Relaxed point defects in Nd2SeS2 (Pnma)

Each is one defect in a periodic cell, named by the atoms that it adds and removes. Nearby atoms may have rearranged, and its site needn't be the most stable one. Unless it was free, the lattice is the bulk crystal's, which may come from another functional.

One S vacancy (Nd32S31Se16, charge +2), loosely relaxed in r2SCAN:
79
Lattice="7.6584 -8.1348 0 7.6584 8.1348 0 0 0 15.9125" pbc="T T T"
Nd 5.714 -5.092 0.691
Nd 5.706 -1.012 0.694
Nd 13.374 -1.013 0.69
Nd 5.707 3.042 0.694
S 8.608 -5.083 1.086
S 8.593 -1 1.095
S 8.592 3.03 1.096
S 8.608 7.113 1.087
Se 3.887 -3.056 1.745
Se 11.545 -3.048 1.744
Se 3.864 1.015 1.749
Se 11.534 1.014 1.746
Nd 8.739 -3.037 3.252
Nd 1.089 1.015 3.253
Nd 8.747 1.013 3.264
Nd 8.741 5.063 3.253
S 6.529 -5.08 3.478
S 6.503 -1.002 3.486
S 14.189 -1.023 3.479
S 6.501 3.035 3.486
S 10.343 -5.059 4.482
S 2.683 -1.046 4.483
S 10.372 -1.02 4.49
S 10.373 3.049 4.492
Nd 4.9 -3.05 4.663
Nd 4.88 1.017 4.708
Nd 12.572 1.017 4.655
Nd 4.9 5.085 4.66
Se 7.699 -2.952 6.202
Se 7.777 1.016 6.191
Se 7.695 4.982 6.202
Se 7.787 -7.121 6.251
S 4.838 -5.081 6.863
S 12.497 -1.026 6.862
S 4.678 -0.922 7
S 4.676 2.946 7.004
Nd 9.436 -4.95 7.19
Nd 1.777 -1.158 7.189
Nd 9.633 -0.991 7.276
Nd 9.632 3.024 7.277
Nd 6.075 1.014 8.573
Nd 13.467 1.015 8.638
Nd 5.758 -3.042 8.651
Nd 5.758 5.07 8.65
S 2.886 -3.059 9.067
S 10.544 -3.045 9.066
S 10.574 1.015 9.059
Se 7.72 -5.126 9.671
Se 7.663 -1.073 9.721
Se 7.664 3.101 9.721
Se 7.718 7.154 9.672
S 4.714 1.015 11.083
Nd 10.425 -0.987 11.25
Nd 10.427 3.015 11.251
Nd 10.372 -4.943 11.359
S 4.988 -3.089 11.421
Nd 2.716 -1.164 11.358
S 12.657 1.016 11.417
S 4.988 5.119 11.42
S 1.157 1.013 12.404
S 8.757 1.014 12.428
S 8.764 -2.984 12.48
S 8.763 5.014 12.48
Nd 6.536 -1.012 12.616
Nd 6.535 3.045 12.617
Nd 6.581 -5.097 12.668
Nd 14.239 -1.004 12.668
Se 3.764 -1.033 14.154
Se 11.434 -1.008 14.17
Se 11.433 3.04 14.17
Se 3.763 3.061 14.155
S 6.716 -7.119 14.807
S 6.687 -3.043 14.818
S 6.649 1.015 14.764
S 6.686 5.071 14.817
Nd 9.582 -3.032 15.247
Nd 1.929 1.014 15.222
Nd 9.577 1.016 15.205
Nd 9.582 5.064 15.248

One Se vacancy (Nd32S32Se15, charge +2), relaxed in r2SCAN:
79
Lattice="7.6584 -8.1348 0 7.6584 8.1348 0 0 0 15.9125" pbc="T T T"
Nd 5.711 -5.092 0.698
Nd 5.723 -1.013 0.681
Nd 13.37 -1.009 0.698
Nd 5.722 3.047 0.681
S 8.614 -5.065 1.056
S 8.6 -1.025 1.105
S 8.602 3.061 1.104
S 8.613 7.101 1.06
Se 3.875 1.018 1.726
Se 11.5 1.017 1.732
Se 11.553 -3.053 1.776
Se 3.896 -3.046 1.777
Nd 1.12 1.017 3.062
Nd 8.754 -3.069 3.275
Nd 8.687 1.015 3.26
Nd 8.754 5.102 3.278
S 6.565 -5.182 3.538
S 6.507 -1.04 3.474
S 14.221 -0.921 3.539
S 6.508 3.074 3.473
S 10.323 -1.032 4.493
S 10.325 3.065 4.493
S 10.268 -5.19 4.551
S 2.606 -0.904 4.555
Nd 12.421 1.016 4.589
Nd 4.932 -3.074 4.667
Nd 4.886 1.017 4.674
Nd 4.929 5.104 4.666
Se 7.75 -3.096 6.22
Se 7.719 1.017 6.208
Se 7.75 5.127 6.219
S 4.831 -1.066 6.846
S 12.531 -0.909 6.838
S 12.532 2.937 6.837
S 4.83 3.094 6.845
Nd 9.557 -0.99 7.265
Nd 9.557 3.023 7.265
Nd 9.679 -4.968 7.36
Nd 2.021 -1.137 7.361
Nd 5.818 -3.084 8.635
Nd 5.793 1.016 8.628
Nd 5.818 5.111 8.634
Nd 13.277 1.016 8.778
S 2.918 -3.091 9.039
S 10.576 -3.014 9.038
S 2.876 1.014 8.982
S 10.468 1.015 9.099
Se 7.631 -5.16 9.624
Se 7.629 7.19 9.622
Se 7.604 -1.03 9.689
Se 7.606 3.06 9.693
Nd 10.422 -5.089 11.255
Nd 2.758 -1.017 11.257
Nd 10.384 -1.014 11.273
Nd 10.389 3.044 11.273
S 4.975 -3.068 11.408
S 4.951 1.015 11.391
S 4.975 5.108 11.408
S 12.595 1.014 11.483
S 8.784 -3.071 12.429
S 1.128 1.018 12.417
S 8.783 5.097 12.43
S 8.773 1.018 12.456
Nd 6.564 -1.02 12.635
Nd 6.558 3.056 12.634
Nd 6.573 -5.075 12.656
Nd 14.237 -1.024 12.658
Se 3.776 -1.035 14.155
Se 11.432 -1.011 14.186
Se 11.427 3.045 14.188
Se 3.769 3.069 14.157
S 6.706 -7.117 14.823
S 6.692 -3.055 14.818
S 6.685 1.018 14.811
S 6.694 5.088 14.819
Nd 9.587 -3.032 15.212
Nd 1.951 1.014 15.168
Nd 9.567 1.015 15.233
Nd 9.589 5.073 15.213

One Nd vacancy (Nd31S32Se16, charge -3), relaxed in r2SCAN:
79
Lattice="7.6584 -8.1348 0 7.6584 8.1348 0 0 0 15.9125" pbc="T T T"
Nd 5.767 -5.067 0.729
Nd 5.725 -1.006 0.701
Nd 13.424 -1.031 0.728
Nd 5.725 3.044 0.701
S 8.599 -4.97 1.022
S 8.599 7.006 1.02
S 8.62 -0.997 1.086
S 8.619 3.035 1.087
Se 11.542 -3.056 1.683
Se 3.884 -3.041 1.685
Se 3.94 1.018 1.704
Se 11.581 1.018 1.727
Nd 8.737 -3.162 3.272
Nd 8.746 1.017 3.301
Nd 8.738 5.196 3.272
S 6.464 -4.961 3.47
S 14.121 -1.137 3.468
S 6.515 -0.985 3.478
S 6.514 3.022 3.478
S 10.383 -4.992 4.52
S 2.724 -1.106 4.518
S 10.349 -1.013 4.473
S 10.347 3.049 4.474
Nd 4.78 1.02 4.612
Nd 12.729 1.019 4.603
Nd 4.875 -3.015 4.676
Nd 4.875 5.053 4.675
Se 7.724 1.019 6.231
Se 7.694 -7.117 6.307
Se 7.71 -3.035 6.252
Se 7.709 5.074 6.252
S 4.786 -5.072 6.864
S 4.795 -0.985 6.895
S 12.445 -1.026 6.862
S 4.796 3.021 6.897
Nd 9.543 -5.094 7.23
Nd 1.886 -1.004 7.23
Nd 9.57 -1.011 7.237
Nd 9.569 3.049 7.238
Nd 5.76 -3.04 8.63
Nd 5.756 1.016 8.639
Nd 13.454 1.017 8.62
Nd 5.761 5.081 8.63
S 10.531 -3.052 9.048
S 2.872 -3.046 9.049
S 10.544 1.019 9.047
S 2.864 1.019 9.074
Se 7.592 -5.067 9.733
Se 7.611 -1.013 9.707
Se 7.606 3.049 9.705
Se 7.598 7.107 9.733
Nd 10.389 -5.093 11.243
Nd 2.736 -1.007 11.243
Nd 10.414 -1.015 11.223
Nd 10.41 3.049 11.224
S 4.96 -3.045 11.415
S 4.963 1.022 11.421
S 12.633 1.021 11.42
S 4.959 5.079 11.415
S 8.796 -3.037 12.429
S 8.806 1.017 12.441
S 8.795 5.077 12.429
S 1.134 1.016 12.495
Nd 6.563 -1.012 12.639
Nd 6.567 3.052 12.639
Nd 6.578 -5.083 12.656
Nd 14.232 -1.013 12.654
Se 11.443 -1.003 14.15
Se 11.447 3.042 14.149
Se 3.75 -0.99 14.163
Se 3.753 3.026 14.16
S 6.683 -3.019 14.772
S 6.717 1.018 14.789
S 14.353 1.018 14.834
S 6.682 5.056 14.772
Nd 9.577 -3.043 15.212
Nd 9.604 1.021 15.232
Nd 9.577 5.078 15.212
Nd 1.894 1.02 15.391

One interstitial S atom (Nd32S33Se16, charge -2), relaxed in r2SCAN:
81
Lattice="7.6584 -8.1348 0 7.6584 8.1348 0 0 0 15.9125" pbc="T T T"
Nd 5.701 -5.107 0.69
Nd 5.701 -0.993 0.69
Nd 13.355 -1.013 0.708
Nd 5.699 3.048 0.707
S 1.018 -0.933 1.038
S 8.676 2.971 1.037
S 8.554 -5.1 1.07
S 8.554 -0.999 1.069
Se 3.913 -3.05 1.73
Se 11.272 -3.051 1.683
Se 3.857 1.003 1.721
Se 11.514 1.033 1.72
S 6.578 5.087 2.163
Nd 8.705 -3.052 3.269
Nd 8.737 0.962 3.254
Nd 1.076 1.071 3.255
Nd 8.942 5.082 3.278
S 6.513 -5.014 3.489
S 6.514 -1.083 3.488
S 14.185 -0.55 3.516
S 6.528 2.587 3.516
Nd 5.027 5.087 4.397
S 10.37 -5.053 4.495
S 2.705 -0.981 4.518
S 10.369 -1.049 4.494
S 10.364 3.014 4.521
Nd 4.932 -3.049 4.721
Nd 4.863 0.949 4.747
Nd 12.523 1.087 4.747
Se 7.73 5.084 6.146
Se 7.753 -7.066 6.297
Se 7.722 -3.051 6.259
Se 7.754 0.969 6.295
S 4.785 -5.055 6.918
S 4.783 -1.045 6.917
S 12.473 -0.998 6.855
S 4.817 3.033 6.857
Nd 9.598 -5.063 7.259
Nd 1.882 -1.012 7.279
Nd 9.597 -1.037 7.259
Nd 9.541 3.047 7.282
Nd 5.784 1.02 8.649
Nd 5.751 5.087 8.576
Nd 5.785 -3.049 8.679
Nd 13.442 1.011 8.651
S 10.542 -3.05 9.056
S 2.877 -3.049 9.064
S 2.889 1.02 9.057
S 10.548 1.015 9.057
Se 7.617 -5.086 9.72
Se 7.619 -1.014 9.721
Se 7.602 3.072 9.69
Se 7.607 7.099 9.691
Nd 10.408 -5.085 11.236
Nd 2.757 -1.02 11.233
Nd 10.411 -1.017 11.236
Nd 10.411 3.053 11.233
S 4.971 -3.05 11.429
S 4.971 1.025 11.422
S 12.628 1.018 11.424
S 4.975 5.084 11.378
S 8.776 -3.048 12.426
S 1.141 1.004 12.423
S 8.8 1.028 12.423
S 8.814 5.087 12.431
Nd 6.576 -5.09 12.643
Nd 6.573 -1.006 12.643
Nd 14.235 -1.029 12.635
Nd 6.58 3.066 12.636
Se 11.419 -1.038 14.141
Se 3.761 3.074 14.14
Se 3.765 -1.03 14.153
Se 11.423 3.067 14.153
S 6.681 5.086 14.722
S 6.696 -7.107 14.784
S 6.672 -3.05 14.807
S 6.697 1.007 14.783
Nd 9.544 -3.049 15.216
Nd 1.935 1.025 15.211
Nd 9.593 1.012 15.211
Nd 9.54 5.087 15.248

One interstitial S atom (Nd32S33Se16, charge -1, atomic moments summing to 0.7 μB), relaxed in r2SCAN:
81
Lattice="7.6584 -8.1348 0 7.6584 8.1348 0 0 0 15.9125" pbc="T T T"
Nd 5.711 -5.109 0.677
Nd 5.711 -0.995 0.677
Nd 13.347 -1.049 0.683
Nd 5.685 3.074 0.674
S 8.657 3.007 1.048
S 8.562 -5.107 1.061
S 0.996 -0.978 1.056
S 8.56 -0.996 1.062
Se 3.936 -3.051 1.733
Se 11.29 -3.051 1.679
Se 3.868 1.015 1.714
Se 11.526 1.018 1.712
S 6.559 5.066 2.422
Nd 8.706 -3.052 3.248
Nd 8.761 0.965 3.237
Nd 1.095 1.066 3.244
Nd 9.028 5.085 3.31
S 6.524 -5.04 3.476
S 6.524 -1.053 3.476
S 14.197 -0.638 3.476
S 6.549 2.682 3.48
S 10.361 -5.054 4.494
S 2.738 -0.96 4.521
S 10.36 -1.046 4.496
S 10.397 2.997 4.519
Nd 4.937 5.093 4.579
Nd 4.974 -3.047 4.723
Nd 4.879 0.964 4.72
Nd 12.54 1.078 4.724
Se 7.72 -3.047 6.242
Se 7.732 0.998 6.247
Se 7.738 5.088 6.151
Se 7.733 -7.092 6.253
S 4.791 -5.06 6.906
S 4.793 -1.035 6.906
S 12.462 -1.01 6.854
S 4.803 3.049 6.85
Nd 9.574 -5.074 7.261
Nd 1.888 -1.012 7.281
Nd 9.572 -1.021 7.261
Nd 9.547 3.051 7.281
Nd 5.776 1.027 8.645
Nd 13.434 1.016 8.647
Nd 5.761 5.084 8.608
Nd 5.78 -3.05 8.678
S 10.538 -3.047 9.044
S 10.54 1.017 9.049
S 2.874 -3.047 9.06
S 2.882 1.022 9.05
Se 7.615 -5.09 9.706
Se 7.61 -1.005 9.703
Se 7.609 3.066 9.69
Se 7.603 7.107 9.687
Nd 10.406 -5.083 11.228
Nd 2.744 -1.019 11.236
Nd 10.398 -1.018 11.229
Nd 10.411 3.053 11.233
S 4.965 -3.045 11.428
S 4.963 1.017 11.418
S 12.621 1.013 11.419
S 4.966 5.09 11.39
S 8.772 -3.052 12.416
S 1.133 1.015 12.428
S 8.791 1.028 12.424
S 8.8 5.081 12.437
Nd 6.568 -5.089 12.634
Nd 6.575 -1.009 12.635
Nd 14.234 -1.023 12.631
Nd 6.567 3.06 12.627
Se 11.419 -1.035 14.139
Se 3.751 3.064 14.143
Se 3.775 -1.022 14.151
Se 11.426 3.057 14.155
S 6.675 -3.052 14.801
S 6.689 1.029 14.791
S 14.347 1 14.795
S 6.683 5.081 14.755
Nd 9.544 -3.048 15.205
Nd 1.927 1.008 15.21
Nd 9.588 1.015 15.206
Nd 9.563 5.088 15.236

One interstitial Se atom (Nd32S32Se17, charge -2), loosely relaxed in r2SCAN:
81
Lattice="7.6584 -8.1348 0 7.6584 8.1348 0 0 0 15.9125" pbc="T T T"
Nd 5.706 -5.104 0.687
Nd 5.706 -0.995 0.687
Nd 13.322 -0.976 0.672
Nd 5.67 3.016 0.677
S 1.016 -0.921 1.024
S 8.673 2.959 1.026
S 8.555 -5.1 1.063
S 8.555 -0.997 1.062
Se 11.269 -3.05 1.679
Se 3.928 -3.049 1.733
Se 3.845 0.987 1.714
Se 11.5 1.052 1.714
Se 6.606 5.092 2.193
Nd 8.726 0.955 3.247
Nd 1.067 1.078 3.245
Nd 8.709 -3.052 3.259
Nd 9.046 5.082 3.313
S 6.521 -5.002 3.488
S 6.52 -1.096 3.486
S 14.167 -0.492 3.478
S 6.51 2.535 3.481
S 10.369 -5.055 4.499
S 2.718 -0.96 4.534
S 10.368 -1.048 4.499
S 10.378 2.993 4.535
Nd 4.977 5.084 4.468
Nd 4.966 -3.05 4.741
Nd 4.867 0.945 4.76
Nd 12.524 1.088 4.764
Se 7.736 5.084 6.134
Se 7.753 -7.076 6.3
Se 7.722 -3.051 6.265
Se 7.755 0.974 6.299
S 4.788 -5.05 6.935
S 4.785 -1.051 6.932
S 12.474 -1.007 6.857
S 4.817 3.038 6.86
Nd 9.593 -5.068 7.262
Nd 1.882 -1.017 7.288
Nd 9.594 -1.035 7.261
Nd 9.541 3.05 7.289
Nd 5.754 5.086 8.585
Nd 5.784 -3.048 8.692
Nd 5.785 1.018 8.651
Nd 13.444 1.009 8.652
S 2.874 -3.05 9.073
S 10.542 -3.052 9.054
S 2.89 1.018 9.056
S 10.549 1.015 9.054
Se 7.615 -5.09 9.721
Se 7.62 -1.012 9.722
Se 7.604 3.072 9.691
Se 7.608 7.096 9.694
Nd 10.406 -5.088 11.231
Nd 2.759 -1.019 11.24
Nd 10.408 -1.015 11.23
Nd 10.412 3.052 11.241
S 4.969 -3.05 11.433
S 4.972 1.025 11.42
S 12.63 1.019 11.42
S 4.974 5.084 11.374
S 8.775 -3.049 12.424
S 1.136 1.002 12.415
S 8.795 1.028 12.416
S 8.813 5.087 12.431
Nd 6.574 -5.087 12.642
Nd 6.572 -1.008 12.642
Nd 14.236 -1.032 12.63
Nd 6.581 3.07 12.631
Se 11.414 -1.038 14.127
Se 3.758 3.075 14.127
Se 3.764 -1.036 14.152
Se 11.421 3.074 14.153
S 6.671 5.088 14.713
S 6.694 -7.097 14.773
S 6.673 -3.049 14.804
S 6.693 1.001 14.772
Nd 9.543 -3.049 15.217
Nd 1.934 1.022 15.203
Nd 9.592 1.017 15.204
Nd 9.528 5.089 15.253

One interstitial Se atom (Nd32S32Se17, charge -1, atomic moments summing to 0.7 μB), loosely relaxed in r2SCAN:
81
Lattice="7.6584 -8.1348 0 7.6584 8.1348 0 0 0 15.9125" pbc="T T T"
Nd 13.32 -1.023 0.649
Nd 5.667 3.057 0.65
Nd 5.717 -5.121 0.674
Nd 5.717 -0.983 0.672
S 0.999 -0.985 1.038
S 8.656 3.016 1.041
S 8.561 -5.109 1.056
S 8.563 -0.99 1.053
Se 3.97 -3.05 1.726
Se 11.278 -3.051 1.661
Se 3.851 1.004 1.708
Se 11.505 1.03 1.707
Se 6.57 5.088 2.488
Nd 8.706 -3.05 3.236
Nd 8.749 0.961 3.232
Nd 1.089 1.071 3.232
Nd 9.144 5.082 3.311
S 14.176 -0.567 3.416
S 6.522 2.61 3.418
S 6.533 -5.029 3.478
S 6.533 -1.067 3.476
S 10.353 -5.054 4.503
S 10.354 -1.046 4.503
S 2.751 -0.943 4.529
S 10.411 2.977 4.53
Nd 5.007 -3.048 4.746
Nd 4.887 0.958 4.733
Nd 12.545 1.081 4.735
Nd 4.858 5.087 4.667
Se 7.745 5.087 6.141
Se 7.732 -7.097 6.256
Se 7.725 -3.05 6.251
Se 7.732 0.999 6.257
S 4.793 -5.058 6.922
S 4.791 -1.041 6.92
S 12.457 -1.015 6.862
S 4.799 3.052 6.864
Nd 9.564 -5.084 7.271
Nd 1.886 -1.016 7.285
Nd 9.564 -1.016 7.271
Nd 9.543 3.053 7.286
Nd 5.777 1.018 8.646
Nd 13.437 1.013 8.648
Nd 5.767 5.088 8.623
Nd 5.777 -3.049 8.684
S 10.537 -3.05 9.047
S 2.872 -3.049 9.067
S 2.884 1.019 9.053
S 10.542 1.019 9.051
Se 7.608 -5.092 9.71
Se 7.613 -1.008 9.709
Se 7.602 3.062 9.689
Se 7.609 7.108 9.693
Nd 10.397 -5.087 11.229
Nd 2.758 -1.017 11.236
Nd 10.404 -1.016 11.226
Nd 10.406 3.051 11.238
S 4.966 -3.052 11.428
S 4.969 1.026 11.415
S 12.626 1.021 11.415
S 4.965 5.08 11.389
S 8.77 -3.047 12.411
S 1.13 1.003 12.422
S 8.79 1.023 12.422
S 8.803 5.091 12.434
Nd 6.575 -5.086 12.637
Nd 6.568 -1.01 12.636
Nd 14.227 -1.025 12.622
Nd 6.58 3.063 12.624
Se 11.406 -1.032 14.132
Se 3.755 3.066 14.129
Se 11.434 3.062 14.147
Se 3.769 -1.029 14.151
S 6.674 5.086 14.746
S 6.676 -3.051 14.804
S 6.691 1.031 14.781
S 14.349 1.002 14.782
Nd 9.542 -3.054 15.2
Nd 1.93 1.009 15.206
Nd 9.589 1.033 15.205
Nd 9.555 5.081 15.231

One interstitial Nd atom (Nd33S32Se16, charge +3), loosely relaxed in r2SCAN:
81
Lattice="7.6584 -8.1348 0 7.6584 8.1348 0 0 0 15.9125" pbc="T T T"
Nd 13.92 -1.016 0.396
Nd 5.795 -5.006 0.589
Nd 5.795 2.97 0.59
Nd 5.676 -1.015 0.67
S 8.588 -5.136 1.083
S 1.191 -1.016 1.099
S 8.583 -1.016 1.097
S 8.588 3.104 1.082
Se 3.913 -3.024 1.718
Se 3.911 0.992 1.72
Se 11.428 -3.641 1.832
Se 11.427 1.608 1.835
Nd 11.137 -1.017 1.903
S 13.912 -1.018 3.251
Nd 1.059 1.023 3.275
Nd 8.717 5.076 3.274
Nd 8.571 -3.206 3.375
Nd 8.569 1.169 3.373
S 6.48 -5.095 3.452
S 6.505 -1.018 3.463
S 6.48 3.062 3.453
S 10.298 -5.147 4.541
S 2.637 -1.017 4.472
S 10.266 -1.017 4.451
S 10.297 3.111 4.54
Nd 4.856 -3.013 4.681
Nd 4.857 0.98 4.681
Nd 12.566 1.12 4.792
Nd 4.907 4.984 4.791
Se 7.656 -7.147 6.175
Se 7.685 -3.057 6.214
Se 7.686 1.024 6.214
Se 7.656 5.114 6.173
S 4.758 -1.017 6.834
S 12.377 -1.018 6.826
S 4.757 3.032 6.876
S 12.414 3.068 6.876
Nd 9.508 -5.109 7.289
Nd 1.872 -1.017 7.254
Nd 9.496 -1.016 7.308
Nd 9.508 3.076 7.289
Nd 5.756 -3.042 8.627
Nd 5.755 1.007 8.626
Nd 13.407 1.009 8.642
Nd 5.749 5.093 8.643
S 10.524 -3.055 9.036
S 2.87 -3.041 9.027
S 2.868 1.007 9.027
S 10.524 1.022 9.035
Se 7.609 7.119 9.65
Se 7.587 -5.094 9.677
Se 7.613 -1.017 9.678
Se 7.586 3.06 9.678
Nd 10.432 -5.092 11.194
Nd 2.79 -1.018 11.182
Nd 10.41 -1.017 11.16
Nd 10.432 3.056 11.192
S 4.983 -3.051 11.39
S 4.983 1.022 11.389
S 12.619 0.963 11.441
S 4.961 5.14 11.441
S 8.83 -3.036 12.403
S 1.195 1.023 12.396
S 8.832 1.003 12.403
S 8.853 5.078 12.396
Nd 6.603 -5.072 12.543
Nd 14.34 -1.015 12.488
Nd 6.603 3.044 12.543
Nd 6.603 -1.014 12.584
Se 3.828 -1.016 14.118
Se 11.48 3.017 14.134
Se 3.822 3.086 14.134
Se 11.449 -1.016 14.561
S 6.806 -7.083 14.724
S 6.805 5.05 14.725
S 6.713 -3.022 14.76
S 6.715 0.99 14.759
Nd 9.532 -3.149 15.145
Nd 9.532 1.116 15.145
Nd 2.052 1.023 15.165
Nd 9.709 5.081 15.164

S in place of one Nd atom (Nd31S33Se16, charge +1), loosely relaxed in r2SCAN:
80
Lattice="7.6584 -8.1348 0 7.6584 8.1348 0 0 0 15.9125" pbc="T T T"
Nd 5.7 -5.102 0.668
Nd 5.805 -1.047 0.7
Nd 13.358 -1.006 0.668
Nd 5.803 3.073 0.703
S 8.543 -5.03 1.126
S 8.632 -1.024 1.118
S 8.631 3.053 1.118
S 8.545 7.06 1.124
Se 3.705 1.01 1.27
Se 11.547 -3.094 1.723
Se 3.889 -3.012 1.722
Se 11.525 1.014 1.752
Nd 1.005 1.014 3.162
Nd 8.726 -3.097 3.284
Nd 8.742 1.014 3.301
Nd 8.725 5.122 3.286
S 6.477 -5.092 3.478
S 14.138 -1.013 3.476
S 6.464 -0.937 3.468
S 6.468 2.971 3.467
S 10.382 -5.17 4.432
S 2.724 -0.935 4.433
S 10.34 -1.041 4.494
S 10.341 3.067 4.496
Nd 4.901 -3.05 4.665
Nd 12.551 1.016 4.691
Nd 4.902 5.081 4.666
Nd 4.924 1.013 4.856
Se 7.697 -7.119 6.199
Se 7.709 -3.043 6.209
Se 7.713 1.016 6.246
Se 7.713 5.074 6.209
S 4.784 -5.072 6.87
S 4.779 -1.033 6.898
S 12.442 -1.031 6.867
S 4.782 3.065 6.896
Nd 9.53 -5.09 7.227
Nd 1.87 -1.014 7.23
Nd 9.567 -1.017 7.277
Nd 9.567 3.048 7.277
Nd 13.412 1.014 8.633
Nd 5.764 -3.058 8.663
Nd 5.79 1.014 8.671
Nd 5.765 5.094 8.664
S 10.533 -3.056 9.047
S 2.874 -3.047 9.049
S 2.875 1.018 9.012
S 10.535 1.016 9.064
Se 7.595 -5.097 9.711
Se 7.627 -1.03 9.708
Se 7.622 3.062 9.704
Se 7.596 7.129 9.712
Nd 10.372 -5.108 11.147
Nd 2.715 -0.997 11.149
Nd 10.434 -1.042 11.243
Nd 10.43 3.07 11.245
S 4.975 1.016 11.426
S 12.63 1.018 11.431
S 4.955 -2.992 11.479
S 4.954 5.021 11.48
S 8.842 1.013 12.439
S 8.807 -3.097 12.469
S 1.245 1.019 12.514
S 8.804 5.132 12.471
Nd 6.661 -1 12.579
Nd 6.663 3.034 12.579
Nd 6.595 -5.125 12.689
Nd 14.249 -0.974 12.689
Se 11.376 -1.12 14.181
Se 3.758 -0.873 14.182
Se 3.759 2.899 14.183
Se 11.376 3.152 14.182
S 6.62 -2.992 14.786
S 6.73 1.014 14.809
S 14.247 1.014 14.795
S 6.617 5.018 14.787
S 2.737 1.013 14.98
Nd 9.637 1.015 15.225
Nd 9.471 -3.101 15.298
Nd 9.468 5.13 15.298

S in place of one Nd atom (Nd31S33Se16, charge -1), loosely relaxed in r2SCAN:
80
Lattice="7.6584 -8.1348 0 7.6584 8.1348 0 0 0 15.9125" pbc="T T T"
Nd 5.699 -5.049 0.742
Nd 13.399 -1.092 0.742
Nd 5.672 -0.99 0.674
Nd 5.695 2.998 0.714
S 8.542 -5.085 1.14
S 8.605 -1.044 1.071
S 8.616 3.043 1.084
S 8.559 7.044 1.147
Se 11.537 -3.086 1.743
Se 11.577 0.992 1.733
Se 3.877 -3.04 1.756
Se 3.909 1.007 1.82
Nd 1.119 0.984 3.168
Nd 8.719 -3.073 3.262
Nd 8.744 1.005 3.256
Nd 8.715 5.087 3.263
S 6.5 -5.091 3.512
S 6.535 -1.043 3.471
S 14.152 -1.027 3.517
S 6.532 3.068 3.479
S 10.339 -5.089 4.501
S 2.683 -1.039 4.519
S 10.345 -1.025 4.491
S 10.352 3.033 4.492
Nd 4.91 1.01 4.65
Nd 4.902 -3.047 4.683
Nd 12.575 1.012 4.692
Nd 4.894 5.074 4.687
Se 7.723 -7.127 6.226
Se 7.718 -3.055 6.23
Se 7.72 1.015 6.211
Se 7.721 5.089 6.252
S 4.785 -1.016 6.876
S 12.439 -1.013 6.883
S 12.443 3.046 6.878
S 4.783 3.054 6.876
Nd 9.549 -5.095 7.267
Nd 1.903 -1.011 7.293
Nd 9.547 -1.015 7.27
Nd 9.556 3.046 7.276
Nd 5.776 -3.053 8.637
Nd 5.769 1.018 8.638
Nd 5.786 5.093 8.638
Nd 13.432 1.021 8.655
S 10.547 -3.04 9.048
S 2.883 -3.058 9.067
S 2.87 1.017 9.093
S 10.538 1.017 9.061
Se 7.619 -5.084 9.705
Se 7.603 -1.014 9.695
Se 7.611 3.052 9.708
Se 7.624 7.143 9.764
Nd 10.453 -5.034 11.208
Nd 10.401 -0.999 11.236
Nd 2.836 -1.087 11.3
Nd 10.425 3.033 11.255
S 4.987 -3.082 11.407
S 4.984 1.016 11.401
S 12.631 1.011 11.436
S 4.967 5.07 11.408
S 8.795 -3.027 12.427
S 1.081 1.026 12.446
S 8.791 5.072 12.448
S 8.8 1.012 12.457
Nd 14.186 -1.085 12.644
Nd 6.608 -5.048 12.689
Nd 6.548 -1.025 12.678
Nd 6.577 3.018 12.657
Se 3.808 -0.978 14.111
Se 3.723 2.955 14.097
Se 11.455 -1.041 14.195
Se 11.434 3.053 14.199
S 8.85 -6.408 14.473
S 6.713 -7.128 14.769
S 6.69 -3.06 14.825
S 6.71 1.019 14.819
S 6.674 5.039 14.81
Nd 9.558 -3.214 15.202
Nd 9.602 1.005 15.239
Nd 9.614 5.214 15.216

S in place of one Nd atom (Nd31S33Se16, charge -3), loosely relaxed in r2SCAN:
80
Lattice="7.6584 -8.1348 0 7.6584 8.1348 0 0 0 15.9125" pbc="T T T"
Nd 5.688 3.035 0.638
Nd 5.766 -5.073 0.703
Nd 5.722 -1.012 0.673
Nd 13.41 -1.014 0.708
S 8.606 -4.961 0.987
S 8.617 -0.989 1.044
S 8.593 3.011 1.017
S 8.599 6.985 1.012
Se 3.901 -3.059 1.641
Se 11.538 -3.044 1.649
Se 3.968 1.013 1.681
Se 11.56 1.027 1.701
Nd 8.581 5.04 3.115
Nd 8.759 -3.127 3.21
Nd 8.774 1.006 3.259
S 6.537 -5.046 3.435
S 14.124 -1.11 3.449
S 6.514 3.08 3.423
S 6.541 -0.996 3.452
S 10.336 3.066 4.43
S 10.408 -4.858 4.516
S 10.349 -0.991 4.452
S 2.695 -1.684 4.629
Nd 12.702 1.015 4.615
Nd 4.929 1.097 4.636
Nd 5.059 -3.115 4.682
S 2.305 0.342 4.674
Nd 4.874 5.117 4.697
Se 7.715 -3.026 6.239
Se 7.741 1.053 6.2
Se 7.621 5.109 6.258
Se 7.487 -7.008 6.45
S 4.798 -0.955 6.865
S 12.391 -0.991 6.876
S 4.792 3.041 6.895
S 12.386 3.101 6.87
Nd 9.538 -5.102 7.201
Nd 9.545 -0.986 7.231
Nd 1.794 -0.91 7.216
Nd 9.535 3.126 7.2
Nd 5.723 -3.007 8.618
Nd 5.736 1.034 8.627
Nd 5.732 5.104 8.626
Nd 13.354 1.058 8.678
S 2.835 -2.985 9.023
S 10.498 -3.046 9.024
S 10.478 1.065 9.038
S 2.84 1.05 9.065
Se 7.554 -5.039 9.739
Se 7.589 -0.995 9.684
Se 7.581 3.077 9.69
Se 7.553 7.144 9.732
Nd 10.359 -5.073 11.219
Nd 2.708 -0.982 11.217
Nd 10.388 -0.995 11.203
Nd 10.379 3.08 11.196
S 4.927 -3.027 11.397
S 4.94 1.036 11.401
S 4.928 5.096 11.405
S 12.581 1.033 11.453
S 8.779 -3.012 12.405
S 8.785 1.035 12.407
S 8.776 5.098 12.405
S 1.118 1.037 12.488
Nd 6.558 -5.066 12.632
Nd 6.544 -1.001 12.612
Nd 14.214 -1.001 12.64
Nd 6.548 3.067 12.611
Se 3.739 -0.977 14.134
Se 11.436 -1.003 14.127
Se 3.736 3.029 14.134
Se 11.435 3.048 14.123
S 6.673 -3.019 14.743
S 6.705 1.013 14.749
S 14.349 1.015 14.82
S 6.675 5.069 14.75
Nd 9.568 -3.035 15.176
Nd 9.596 1.015 15.179
Nd 9.587 5.086 15.166
Nd 1.89 1.018 15.381
